Relaxed surfaces of Pd5TlAs (P4/mmm)

Miller indices refer to the conventional cell with roughly a = 4.0 Å, c = 7.1 Å. A slab's termination, or an adsorbate's site, needn't be the most stable one. Unless it was free, the lattice is the bulk crystal's, which may come from another functional.

A (110) slab (3 As, 15 Pd and 3 Tl atoms), relaxed in RPBE with the first 10 atoms held:
21
Lattice="5.8041 0 0 0 7.2471 0 0 0 21.6551" pbc="T T F"
Tl 2.902 0 5.89
As 0 3.624 6.01
Pd 0 0 6.096
Pd 1.447 2.15 7.389
Pd 4.358 2.15 7.389
Pd 1.447 5.097 7.389
Pd 4.358 5.097 7.389
Tl 0 0 8.852
Pd 2.902 0 8.852
As 2.902 3.624 8.852
Pd 1.46 2.111 10.277
Pd 4.344 2.111 10.277
Pd 1.46 5.136 10.277
Pd 4.344 5.136 10.277
Pd 0 0 11.76
As 0 3.624 11.75
Tl 2.902 0 11.935
Pd 1.463 2.167 13.081
Pd 4.341 2.167 13.081
Pd 1.463 5.08 13.081
Pd 4.341 5.08 13.081

A (110) slab (3 As, 15 Pd and 3 Tl atoms), relaxed in RPBE with the first 11 atoms held:
21
Lattice="5.8041 0 0 0 7.2471 0 0 0 21.6551" pbc="T T F"
Pd 1.465 2.156 6.047
Pd 4.339 2.156 6.047
Pd 1.465 5.091 6.047
Pd 4.339 5.091 6.047
Tl 2.902 0 7.229
Pd 0 0 7.395
As 0 3.624 7.361
Pd 1.451 2.133 8.852
Pd 4.353 2.133 8.852
Pd 1.451 5.114 8.852
Pd 4.353 5.114 8.852
Tl 0 0 10.239
Pd 2.902 0 10.232
As 2.902 3.624 10.318
Pd 1.443 2.145 11.753
Pd 4.361 2.145 11.753
Pd 1.443 5.102 11.753
Pd 4.361 5.102 11.753
Pd 0 0 13.011
As 0 3.624 13.133
Tl 2.902 0 13.23

A (110) slab with H added as an adsorbate (6 As, 1 H, 30 Pd and 6 Tl atoms), relaxed in RPBE with the first 20 atoms held:
43
Lattice="5.8041 7.2471 0 -5.8041 7.2471 0 0 0 21.6551" pbc="T T F"
Tl -2.902 7.247 5.89
Tl 2.902 7.247 5.89
As 0 3.624 6.01
As 0 10.871 6.01
Pd 0 0 6.096
Pd 0 7.247 6.096
Pd -1.447 2.15 7.389
Pd 1.447 2.15 7.389
Pd -1.447 5.097 7.389
Pd 1.447 5.097 7.389
Pd -1.447 9.397 7.389
Pd 1.447 9.397 7.389
Pd -1.447 12.344 7.389
Pd 1.447 12.344 7.389
Tl 0 0 8.852
As -2.902 3.624 8.852
As 2.902 3.624 8.852
Pd -2.902 7.247 8.852
Tl 0 7.247 8.852
Pd 2.902 7.247 8.852
Pd -1.453 2.104 10.273
Pd 1.463 2.104 10.279
Pd -1.453 5.143 10.273
Pd 1.463 5.143 10.279
Pd -1.463 9.352 10.279
Pd 1.453 9.352 10.273
Pd -1.463 12.39 10.279
Pd 1.453 12.39 10.273
As 0.019 3.624 11.737
As -0.019 10.871 11.737
Pd 0 0 11.788
Pd 0 7.247 11.788
Tl -2.902 7.233 11.94
Tl 2.902 7.261 11.94
Pd -1.487 2.213 13.108
Pd 1.455 2.16 13.084
Pd -1.487 5.034 13.108
Pd 1.455 5.087 13.084
Pd -1.455 9.407 13.084
Pd 1.487 9.46 13.108
Pd -1.455 12.334 13.084
Pd 1.487 12.281 13.108
H -2.902 3.624 13.397

A (110) slab with H added as an adsorbate (6 As, 1 H, 30 Pd and 6 Tl atoms), relaxed in RPBE with the first 20 atoms held:
43
Lattice="5.8041 7.2471 0 -5.8041 7.2471 0 0 0 21.6551" pbc="T T F"
Tl -2.902 7.247 5.89
Tl 2.902 7.247 5.89
As 0 3.624 6.01
As 0 10.871 6.01
Pd 0 0 6.096
Pd 0 7.247 6.096
Pd -1.447 2.15 7.389
Pd 1.447 2.15 7.389
Pd -1.447 5.097 7.389
Pd 1.447 5.097 7.389
Pd -1.447 9.397 7.389
Pd 1.447 9.397 7.389
Pd -1.447 12.344 7.389
Pd 1.447 12.344 7.389
Tl 0 0 8.852
As -2.902 3.624 8.852
As 2.902 3.624 8.852
Pd -2.902 7.247 8.852
Tl 0 7.247 8.852
Pd 2.902 7.247 8.852
Pd -1.461 2.115 10.281
Pd 1.461 2.115 10.281
Pd -1.47 5.134 10.276
Pd 1.47 5.134 10.276
Pd -1.465 9.361 10.278
Pd 1.465 9.361 10.278
Pd -1.451 12.389 10.277
Pd 1.451 12.389 10.277
As 0 3.638 11.739
As 0 10.865 11.748
Pd 0 7.238 11.761
Pd 0 14.463 11.845
Tl -2.894 7.236 11.926
Tl 2.894 7.236 11.926
Pd -1.456 2.16 13.124
Pd 1.456 2.16 13.124
Pd -1.464 5.067 13.091
Pd 1.464 5.067 13.091
Pd -1.469 9.403 13.082
Pd 1.469 9.403 13.082
Pd -1.475 12.297 13.093
Pd 1.475 12.297 13.093
H 0 1.09 13.325

A (110) slab with H added as an adsorbate (6 As, 1 H, 30 Pd and 6 Tl atoms), relaxed in RPBE with the first 20 atoms held:
43
Lattice="5.8041 7.2471 0 -5.8041 7.2471 0 0 0 21.6551" pbc="T T F"
Tl -2.902 7.247 5.89
Tl 2.902 7.247 5.89
As 0 3.624 6.01
As 0 10.871 6.01
Pd 0 0 6.096
Pd 0 7.247 6.096
Pd -1.447 2.15 7.389
Pd 1.447 2.15 7.389
Pd -1.447 5.097 7.389
Pd 1.447 5.097 7.389
Pd -1.447 9.397 7.389
Pd 1.447 9.397 7.389
Pd -1.447 12.344 7.389
Pd 1.447 12.344 7.389
Tl 0 0 8.852
As -2.902 3.624 8.852
As 2.902 3.624 8.852
Pd -2.902 7.247 8.852
Tl 0 7.247 8.852
Pd 2.902 7.247 8.852
Pd -1.474 2.108 10.282
Pd 1.474 2.108 10.282
Pd -1.447 5.119 10.272
Pd 1.447 5.119 10.272
Pd -1.447 9.375 10.272
Pd 1.447 9.375 10.272
Pd -1.474 12.386 10.282
Pd 1.474 12.386 10.282
Pd 0 0 11.801
As 0 3.547 11.767
Pd 0 7.247 11.788
As 0 10.948 11.767
Tl -2.835 7.247 11.914
Tl 2.835 7.247 11.914
Pd -1.429 2.052 13.147
Pd 1.429 2.052 13.147
Pd -1.508 4.975 13.054
Pd 1.508 4.975 13.054
Pd -1.508 9.519 13.054
Pd 1.508 9.519 13.054
Pd -1.429 12.442 13.147
Pd 1.429 12.442 13.147
H 0 0 13.443

A (110) slab with S added as an adsorbate (6 As, 30 Pd, 1 S and 6 Tl atoms), relaxed in RPBE with the first 20 atoms held:
43
Lattice="5.8041 7.2471 0 -5.8041 7.2471 0 0 0 21.6551" pbc="T T F"
Tl -2.902 7.247 5.89
Tl 2.902 7.247 5.89
As 0 3.624 6.01
As 0 10.871 6.01
Pd 0 0 6.096
Pd 0 7.247 6.096
Pd -1.447 2.15 7.389
Pd 1.447 2.15 7.389
Pd -1.447 5.097 7.389
Pd 1.447 5.097 7.389
Pd -1.447 9.397 7.389
Pd 1.447 9.397 7.389
Pd -1.447 12.344 7.389
Pd 1.447 12.344 7.389
Tl 0 0 8.852
As -2.902 3.624 8.852
As 2.902 3.624 8.852
Pd -2.902 7.247 8.852
Tl 0 7.247 8.852
Pd 2.902 7.247 8.852
Pd -1.468 2.1 10.278
Pd 1.449 2.107 10.289
Pd -1.468 5.147 10.278
Pd 1.449 5.14 10.289
Pd 1.468 9.347 10.278
Pd -1.449 9.354 10.289
Pd -1.449 12.387 10.289
Pd 1.468 12.394 10.278
As -0.022 3.624 11.742
As 0.022 10.871 11.742
Pd 0 0 11.774
Pd 0 7.247 11.774
Tl 2.902 7.215 11.938
Tl -2.902 7.28 11.938
Pd -1.464 2.155 13.072
Pd -1.464 5.092 13.072
Pd 1.464 9.402 13.072
Pd 1.464 12.339 13.072
Pd 1.445 2.184 13.154
Pd 1.445 5.063 13.154
Pd -1.445 9.431 13.154
Pd -1.445 12.31 13.154
S 2.902 3.624 14.366

A (110) slab with S added as an adsorbate (6 As, 30 Pd, 1 S and 6 Tl atoms), relaxed in RPBE with the first 20 atoms held:
43
Lattice="5.8041 7.2471 0 -5.8041 7.2471 0 0 0 21.6551" pbc="T T F"
Tl -2.902 7.247 5.89
Tl 2.902 7.247 5.89
As 0 3.624 6.01
As 0 10.871 6.01
Pd 0 0 6.096
Pd 0 7.247 6.096
Pd -1.447 2.15 7.389
Pd 1.447 2.15 7.389
Pd -1.447 5.097 7.389
Pd 1.447 5.097 7.389
Pd -1.447 9.397 7.389
Pd 1.447 9.397 7.389
Pd -1.447 12.344 7.389
Pd 1.447 12.344 7.389
Tl 0 0 8.852
As -2.902 3.624 8.852
As 2.902 3.624 8.852
Pd -2.902 7.247 8.852
Tl 0 7.247 8.852
Pd 2.902 7.247 8.852
Pd -1.394 12.38 10.22
Pd 1.394 12.38 10.22
Pd -1.488 2.165 10.349
Pd 1.488 2.165 10.349
Pd -1.443 9.381 10.333
Pd 1.443 9.381 10.333
Pd -1.5 5.072 10.384
Pd 1.5 5.072 10.384
Pd 0 7.196 11.544
Pd 0 0.055 11.652
Tl -3.083 7.084 11.903
Tl 3.083 7.084 11.903
As 0 3.752 12.017
As 0 10.523 12.123
Pd -2.412 11.104 12.406
Pd 2.412 11.104 12.406
Pd -1.434 2.093 13.16
Pd 1.434 2.093 13.16
Pd -1.372 5.454 13.362
Pd 1.372 5.454 13.362
Pd -1.402 8.746 13.425
Pd 1.402 8.746 13.425
S 0 7.109 14.5
